Relaxed surfaces of Ti4As3 (I-43d)

Miller indices refer to the conventional cell with roughly a = 7.6 Å. A slab's termination, or an adsorbate's site, needn't be the most stable one. Unless it was free, the lattice is the bulk crystal's, which may come from another functional.

A (310) slab (30 As and 40 Ti atoms), relaxed in PBEsol with the first 20 atoms held:
70
Lattice="7.5916 0 0 -3.7958 12.0034 0 0 0 26.4619" pbc="T T F"
Ti 0.567 6.719 11.192
As 5.694 2.101 11.251
As 3.796 11.103 11.251
Ti -1.331 11.286 11.91
As 2.847 7.802 12.151
Ti -1.331 4.318 12.393
As 1.898 1.5 13.052
As 3.796 4.501 13.052
Ti 0.567 8.885 13.11
Ti 7.024 0.842 13.234
Ti 5.126 6.843 13.234
As 0.949 11.403 13.352
Ti 1.331 3.96 13.469
Ti 3.229 9.961 13.469
Ti 4.363 1.918 13.593
As 0 6.302 13.652
As -1.898 9.303 13.652
Ti 2.465 6.485 14.311
As -0.949 3.001 14.552
Ti -1.331 11.52 14.793
As -0.946 5.476 7.384
Ti 2.266 1.878 7.922
As -0.137 2.227 8.055
As 1.867 11.028 8.183
As -2.595 9.037 8.316
Ti 4.516 6.446 8.405
Ti 1.203 4.565 8.516
As 3.762 3.814 8.554
Ti -0.509 10.513 8.666
Ti 5.119 1.487 8.796
As 2.021 6.9 8.788
Ti -0.448 7.501 8.804
Ti -3.348 11.522 8.836
Ti 6.177 4.104 9.563
As 2.811 0.582 9.82
Ti 2.512 9.097 9.86
Ti 0.533 1.701 10.625
As -1.894 6.328 10.675
As 0.066 9.281 10.682
Ti 3.255 5.626 10.844
Ti 1.36 11.656 10.869
Ti 3.223 2.797 11.016
As 0.937 4.202 10.958
Ti -2.459 8.797 11.008
Ti 4.373 4.087 15.487
As 1.909 8.69 15.466
As 3.81 11.74 15.485
Ti 1.344 2.046 15.711
As 4.762 6.603 15.68
Ti -0.548 7.999 15.731
Ti -0.536 5.132 15.828
Ti 1.381 11.168 15.846
As 3.881 1.542 16.019
As 1.911 4.508 16.048
Ti 4.362 9.107 16.078
Ti 6.337 1.776 16.917
As -0.954 10.228 16.911
Ti 2.51 6.721 17.123
Ti 3.241 3.252 17.826
Ti 1.409 9.335 17.918
Ti -3.324 11.254 17.884
Ti 3.306 0.319 18.044
As 5.646 3.975 18.006
Ti 5.315 6.461 18.019
Ti 0.523 4.267 18.161
As 0.208 6.967 18.268
As 1.172 1.766 18.406
As 1.89 11.791 18.537
As 3.75 8.483 18.64
Ti -1.403 8.882 18.819

A (310) slab (30 As and 40 Ti atoms), relaxed in PBEsol with the first 28 atoms held:
70
Lattice="7.5916 0 0 -3.7958 12.0034 0 0 0 26.0445" pbc="T T F"
Ti -1.331 11.286 11.01
As 2.847 7.802 11.251
Ti -1.331 4.318 11.493
As 1.898 1.5 12.151
As 3.796 4.501 12.151
Ti 0.567 8.885 12.21
Ti 7.024 0.842 12.334
Ti 5.126 6.843 12.334
As 0.949 11.403 12.451
Ti 1.331 3.96 12.569
Ti 3.229 9.961 12.569
Ti 4.363 1.918 12.693
As 0 6.302 12.752
As -1.898 9.303 12.752
Ti 2.465 6.485 13.41
As -0.949 3.001 13.652
Ti -1.331 11.52 13.893
Ti 4.363 4.084 14.611
As 1.898 8.702 14.552
As 3.796 11.703 14.552
Ti 1.331 2.042 14.735
Ti -0.567 8.044 14.735
As 4.745 6.602 14.852
Ti -0.567 5.16 14.969
Ti 1.331 11.162 14.969
Ti 4.363 9.12 15.094
As 3.796 1.5 15.152
As 1.898 4.501 15.152
As -0.041 2.252 7.264
As 1.802 11.012 7.276
As -2.65 9.084 7.414
As 3.985 3.943 7.698
Ti 4.325 6.592 7.661
Ti 1.528 4.248 7.768
As 1.826 6.767 7.801
Ti 5.201 1.499 7.904
Ti -0.547 10.524 7.864
Ti -3.449 11.611 7.926
Ti -0.568 7.579 7.986
As 2.695 0.747 8.667
Ti 6.295 4.065 8.695
Ti 2.513 9.005 8.879
Ti 0.521 1.68 9.82
As -1.873 6.308 9.767
As 0.07 9.26 9.816
Ti 3.273 5.644 9.945
Ti 1.349 11.646 9.939
Ti 3.24 2.761 10.131
As 0.968 4.196 10.109
Ti -2.47 8.768 10.096
Ti 0.588 6.716 10.318
As 3.797 11.071 10.324
As 5.679 2.107 10.357
Ti 6.232 1.685 15.804
As -0.968 10.247 15.995
Ti 2.389 6.71 16.257
Ti 3.342 3.293 17.022
As 5.819 3.911 17.017
Ti 1.289 9.301 16.99
Ti -3.286 11.334 16.967
Ti 3.331 0.298 17.233
As -0.038 7.004 17.235
Ti 4.997 6.279 17.299
Ti 0.729 4.424 17.441
As 1.236 1.782 17.607
As 3.667 8.603 17.706
As 1.907 11.672 17.737
Ti -1.529 8.947 17.888
Ti 6.451 1.915 18.368
As 2.865 5.334 18.451

A (100) slab (18 As and 24 Ti atoms), relaxed in PBEsol:
42
Lattice="7.5916 0 0 0 7.5916 0 0 0 26.0874" pbc="T T F"
As 0.986 7.456 7.304
Ti 6.406 6.484 8.107
Ti 1.499 5.179 8.188
As 4.004 5.59 8.188
Ti 3.155 0.32 8.679
As 1.756 2.68 8.926
Ti 4.186 3.227 8.933
As 5.656 1.144 8.999
Ti 0.505 0.518 9.834
Ti 6.999 3.212 9.889
As 7.588 5.661 10.199
Ti 2.476 5.186 10.624
Ti 5.146 6.315 10.61
As 2.856 0.038 11.137
As 4.733 3.844 11.201
Ti 5.127 1.355 11.672
Ti 2.43 2.487 11.656
As 7.582 1.904 12.09
Ti 7.033 4.375 12.469
Ti 0.569 7.028 12.502
As 1.898 4.742 13.044
As 5.694 6.674 13.044
Ti 4.354 4.375 13.619
Ti 3.226 7.028 13.586
As 3.806 1.904 13.997
Ti 6.261 1.355 14.415
Ti 1.365 2.487 14.431
As 6.654 3.844 14.886
As 0.94 0.038 14.95
Ti 1.32 5.186 15.464
Ti 6.242 6.315 15.477
As 3.799 5.661 15.889
Ti 4.388 3.212 16.199
Ti 3.291 0.518 16.253
As 5.731 1.144 17.088
As 2.04 2.68 17.161
Ti 7.202 3.227 17.154
Ti 0.641 0.32 17.408
Ti 2.297 5.179 17.899
As 7.383 5.59 17.899
Ti 4.981 6.484 17.981
As 2.81 7.456 18.783

A (611) slab (54 As and 72 Ti atoms), relaxed in PBEsol with the first 52 atoms held:
126
Lattice="10.7361 0 0 0 16.5455 0 0 0 25.6899" pbc="T T F"
As 4.697 2.395 10.737
Ti 5.368 8.053 10.703
As 6.039 10.667 10.737
Ti 5.368 16.325 10.703
Ti 2.684 0.831 10.951
As 8.723 3.701 11.045
Ti 8.052 9.103 10.951
As 2.013 11.974 11.045
Ti 1.882 7.097 11.262
Ti 8.854 15.369 11.262
As 1.342 2.83 11.814
As 9.394 11.103 11.814
Ti 9.934 1.436 11.878
Ti 0 5.005 11.935
Ti 0.802 9.709 11.878
Ti 0 13.277 11.935
As 10.065 7.62 11.968
As 0.671 15.892 11.968
Ti 8.052 6.056 12.182
Ti 2.684 14.328 12.182
As 7.381 0.653 12.276
As 3.355 8.926 12.276
Ti 3.486 4.049 12.494
Ti 7.25 12.322 12.494
As 6.71 8.055 13.046
As 4.026 16.328 13.046
Ti 4.566 6.661 13.109
Ti 6.17 14.934 13.109
Ti 5.368 1.957 13.166
As 6.039 4.572 13.2
Ti 5.368 10.23 13.166
As 4.697 12.845 13.2
Ti 8.052 3.008 13.414
Ti 2.684 11.281 13.414
As 2.013 5.878 13.508
As 8.723 14.151 13.508
Ti 1.882 1.001 13.725
Ti 8.854 9.274 13.725
Ti 0.802 3.613 14.341
As 9.394 5.007 14.277
Ti 9.934 11.886 14.341
As 1.342 13.28 14.277
As 10.065 1.524 14.431
Ti 0 7.182 14.398
As 0.671 9.797 14.431
Ti 0 15.454 14.398
Ti 2.684 8.233 14.645
Ti 8.052 16.505 14.645
As 3.355 2.83 14.739
As 7.381 11.103 14.739
Ti 7.25 6.226 14.957
Ti 3.486 14.499 14.957
As 3.446 4.649 7.384
As 7.29 12.922 7.384
Ti 7.284 8.076 7.932
Ti 3.452 16.349 7.932
As 5.928 0.127 8.082
As 6.868 3.63 8.079
As 4.809 8.4 8.082
As 3.868 11.902 8.079
Ti 4.649 2.536 8.262
Ti 6.087 10.809 8.262
As 2.009 1.691 8.424
Ti 5.451 5.771 8.403
As 8.727 9.964 8.424
Ti 5.285 14.044 8.403
Ti 2.745 6.801 8.593
Ti 7.992 15.073 8.593
Ti 8.735 4.957 8.967
Ti 2.001 13.23 8.967
As 9.383 0.615 9.229
As 0.543 5.359 9.236
As 1.353 8.888 9.229
As 10.194 13.632 9.236
Ti 9.98 7.597 9.477
Ti 0.756 15.87 9.477
Ti 0.004 2.763 9.599
Ti 10.732 11.036 9.599
Ti 2.668 3.935 9.781
Ti 8.068 12.208 9.781
Ti 7.318 1.814 9.94
As 7.409 6.758 9.887
Ti 3.418 10.086 9.94
As 3.327 15.031 9.887
As 4.041 5.887 10.611
As 6.695 14.16 10.611
Ti 6.161 4.452 10.676
Ti 4.575 12.725 10.676
As 6.71 1.973 15.503
As 4.026 10.246 15.503
Ti 4.582 0.556 15.639
Ti 5.336 4.11 15.579
As 4.63 6.728 15.58
Ti 6.155 8.829 15.639
Ti 5.4 12.383 15.579
As 6.107 15.001 15.58
As 8.729 8.094 15.948
As 2.007 16.367 15.948
Ti 2.552 5.21 16.024
Ti 8.184 13.483 16.024
Ti 8.855 3.163 16.125
Ti 1.881 11.436 16.125
Ti 0.025 1.06 16.714
Ti 10.004 5.773 16.681
Ti 10.711 9.333 16.714
Ti 0.732 14.045 16.681
As 1.321 7.238 16.932
As 9.415 15.511 16.932
Ti 2.826 2.2 17.086
As 0.545 3.543 17.083
Ti 7.91 10.473 17.086
As 10.191 11.816 17.083
Ti 7.206 0.134 17.201
Ti 3.53 8.407 17.201
As 7.654 4.934 17.557
As 3.083 13.206 17.557
Ti 6.035 2.811 17.806
Ti 5.51 6.245 17.763
Ti 4.701 11.083 17.806
Ti 5.227 14.517 17.763
As 3.988 4.261 18.01
As 6.748 12.533 18.01
Ti 7.886 7.426 18.064
Ti 2.85 15.699 18.064
As 4.892 0.554 18.333
As 5.844 8.827 18.333

A (110) slab (12 As and 16 Ti atoms), relaxed in PBEsol:
28
Lattice="6.5745 0 0 -2.1915 6.1985 0 0 0 25.4361" pbc="T T F"
Ti -1.437 6.163 7.755
As 3.961 4.016 7.9
Ti 1.866 2.662 8.388
As -0.56 1.763 8.594
As 2.808 0.382 9.111
Ti -0.373 4.235 9.465
Ti 3.019 5.616 9.762
Ti 4.037 2.447 10.128
As 1.702 3.522 10.743
Ti 0.796 1.062 10.758
As 4.828 4.676 11.442
Ti 0.788 5.776 11.813
As 4.978 1.108 12.033
Ti -0.112 3.06 12.629
Ti 3.176 3.06 12.807
As 1.691 1.108 13.403
Ti 4.075 5.776 13.623
As 1.541 4.676 13.994
Ti 4.084 1.062 14.678
As 4.989 3.522 14.693
Ti 0.75 2.447 15.308
Ti -0.269 5.616 15.674
Ti 2.914 4.235 15.971
As 6.096 0.382 16.325
As 2.727 1.763 16.842
Ti 5.153 2.662 17.048
As 0.674 4.016 17.536
Ti 1.85 6.163 17.681

A (211) slab (24 As and 32 Ti atoms), relaxed in PBEsol with the first 22 atoms held:
56
Lattice="6.5745 0 0 0 10.7361 0 0 0 26.3979" pbc="T T F"
As 1.644 6.71 10.912
As 4.931 9.394 10.912
Ti 2.96 0 11.839
Ti 6.247 5.368 11.839
Ti 4.056 7.25 11.999
Ti 0.768 8.854 11.999
Ti 2.078 2.684 12.462
Ti 5.365 2.684 12.462
As 0.548 0.671 12.849
As 3.835 4.697 12.849
Ti 1.864 6.17 13.549
Ti 5.151 9.934 13.549
As 6.027 7.381 13.624
As 2.739 8.723 13.624
As 3.835 1.342 14.012
As 0.548 4.026 14.012
Ti 1.864 0 14.938
Ti 5.151 5.368 14.938
Ti 6.247 1.882 15.098
Ti 2.96 3.486 15.098
Ti 0.982 8.052 15.561
Ti 4.27 8.052 15.561
As 1.459 7.421 7.367
As 4.746 8.684 7.367
Ti 3.717 6.243 7.49
Ti 0.43 9.861 7.49
As 6.164 1.449 7.73
As 2.876 3.919 7.73
Ti 4.242 0.002 8.769
Ti 0.955 5.366 8.769
Ti 1.829 1.986 8.939
Ti 5.116 3.382 8.939
Ti 3.192 7.992 9.381
Ti 6.479 8.112 9.381
As 5.027 5.979 9.62
As 1.74 10.125 9.62
Ti 6.301 0.747 10.44
Ti 3.014 4.621 10.44
As 3.842 1.985 10.509
As 0.555 3.383 10.509
As 2.704 6.061 15.884
As 5.992 10.043 15.884
Ti 4.086 0.794 16.675
Ti 0.799 4.574 16.675
As 1.688 2.019 16.761
As 4.975 3.349 16.761
As 5.976 6.769 17.247
As 2.689 9.335 17.247
Ti 0.683 0.038 17.815
Ti 3.97 5.33 17.815
Ti 1.79 7.056 18.08
Ti 5.077 9.048 18.08
Ti 0.005 2.716 18.566
Ti 3.293 2.652 18.566
As 5.121 0.7 19.153
As 1.833 4.668 19.153

A (411) slab (36 As and 48 Ti atoms), relaxed in PBEsol with the first 33 atoms held:
84
Lattice="10.7361 0 0 -5.3681 11.3874 0 0 0 25.3436" pbc="T T F"
Ti 2.684 7.279 10.836
As 0.671 8.857 10.792
Ti 7.25 5.25 10.929
Ti -0.802 10.944 10.929
As 6.71 0.949 11.016
As -3.355 10.122 11.24
Ti 5.368 3.098 11.371
Ti 2.684 4.116 11.731
As 4.697 5.694 11.687
Ti 8.854 2.087 11.823
Ti 6.17 7.781 11.823
As 4.026 9.173 11.911
As -2.013 6.959 12.134
Ti 5.368 11.322 12.266
Ti 2.684 0.953 12.626
As 0.671 2.531 12.582
Ti -0.802 4.617 12.718
Ti 1.882 10.311 12.718
As 1.342 6.01 12.805
As 7.381 3.796 13.029
Ti 0 8.159 13.16
Ti -2.684 9.177 13.52
As -0.671 10.755 13.477
Ti 6.17 1.454 13.613
Ti 3.486 7.148 13.613
As 4.026 2.847 13.7
As 8.723 0.633 13.924
Ti 5.368 4.996 14.055
Ti -2.684 6.014 14.415
As 6.039 7.592 14.371
Ti 1.882 3.985 14.507
Ti 4.566 9.679 14.507
As -4.026 11.071 14.595
As 1.239 2.067 7.4
As 7.425 0.103 7.585
Ti 9.955 0.518 7.636
Ti 1.899 6.547 7.713
As -0.596 6.88 7.829
Ti 0.047 4.302 7.985
As -1.457 10.373 8.286
Ti 3.284 3.284 8.367
Ti 8.076 5.42 8.368
As 3.356 8.394 8.382
Ti 0.722 9.174 8.354
As 5.935 3.717 8.613
Ti 5.371 1.064 8.765
Ti 1.937 0.238 9.148
Ti 8.044 2.183 9.091
As 6.64 7.277 9.149
Ti 4.554 5.87 9.206
As 2.016 5.027 9.522
Ti 5.346 9.412 9.663
Ti -1.96 8.362 9.907
As 10.074 0.609 9.986
Ti 2.652 10.454 9.962
Ti 0.767 2.714 10.07
As -1.369 4.11 10.111
As 3.377 1.878 10.358
Ti -0.034 6.288 10.401
Ti -0.008 1.813 14.902
As 1.966 8.929 14.941
As -0.716 4.41 15.168
Ti 3.48 0.823 15.353
Ti 0.839 6.459 15.43
Ti 7.958 2.862 15.469
As -1.322 7.893 15.455
As 3.406 5.674 15.624
Ti -0.205 10.106 15.89
Ti 4.723 3.371 16.157
Ti -3.446 9.093 16.179
Ti 2.84 11.143 16.203
As 6.009 1.156 16.318
As 6.787 4.819 16.61
Ti 5.333 6.861 16.585
As 2.382 2.533 16.948
Ti -1.671 5.911 16.985
Ti 2.773 7.79 16.978
Ti 0.859 0.228 17.056
As 4.817 9.378 17.212
As 9.447 1.661 17.322
Ti 0.198 3.66 17.258
As -2.112 10.718 17.535
Ti 2.708 4.912 17.76
As 0.641 6.165 18.088
